Relaxed point defects in Tl2Cu2GeTe4 (Ibam)

Each is one defect in a periodic cell, named by the atoms that it adds and removes. Nearby atoms may have rearranged, and its site needn't be the most stable one. Unless it was free, the lattice is the bulk crystal's, which may come from another functional.

One Cu vacancy (Cu11Ge6Te24Tl12), relaxed in r2SCAN:
53
Lattice="0 12.7692 0 8.2584 6.3846 7.4658 0 -25.5384 -14.9315" pbc="T T T"
Te 1.385 -11.221 -12.956
Te 1.379 -17.586 -12.755
Cu 2.884 -9.741 -11.437
Cu 2.767 -15.783 -11.291
Cu 0 -16.006 -11.199
Ge 0 -12.578 -11.199
Ge 2.766 -19.131 -11.127
Te 1.518 -8.185 -9.783
Te 1.38 -14.26 -9.725
Te 4.155 -11.217 -9.728
Te 3.979 -17.444 -9.531
Tl 6.853 -11.222 -7.666
Tl 6.952 -17.64 -7.583
Tl 3.955 -7.847 -7.56
Tl 4.303 -14.232 -7.372
Tl 1.306 -11.255 -7.349
Tl 1.406 -4.837 -7.266
Te 4.279 -11.06 -5.401
Te 1.338 -7.959 -5.365
Te 1.303 -1.612 -5.414
Te 6.879 -7.875 -5.207
Te 4.104 -4.833 -5.204
Te 6.741 -1.8 -5.148
Cu 2.712 -3.052 -3.772
Ge 5.493 0.023 -3.804
Cu 2.738 3.064 -3.84
Ge 2.69 -6.443 -3.706
Cu 0 -3.278 -3.733
Ge 0 -0.077 -3.733
Cu 0 3.293 -3.733
Cu 5.491 -9.399 -3.641
Cu 5.374 -3.356 -3.495
Te 1.434 -4.744 -2.167
Te 4.032 -1.458 -2.195
Te 1.362 1.582 -2.237
Te 6.88 1.568 -2.176
Te 3.92 4.697 -2.07
Te 6.873 -4.837 -1.976
Tl 6.894 -1.654 -0.425
Tl 6.918 4.859 -0.318
Tl 4.238 1.513 -0.039
Tl 4.021 7.897 0.039
Tl 1.34 11.244 0.318
Tl 1.365 4.73 0.425
Te 4.338 11.082 2.07
Te 6.825 1.641 2.167
Te 4.227 4.927 2.195
Te 6.897 7.966 2.237
Ge 5.568 12.71 3.706
Cu 5.546 3.333 3.772
Cu 5.521 9.448 3.84
Te 6.956 4.773 5.414
Te 6.92 11.194 5.365
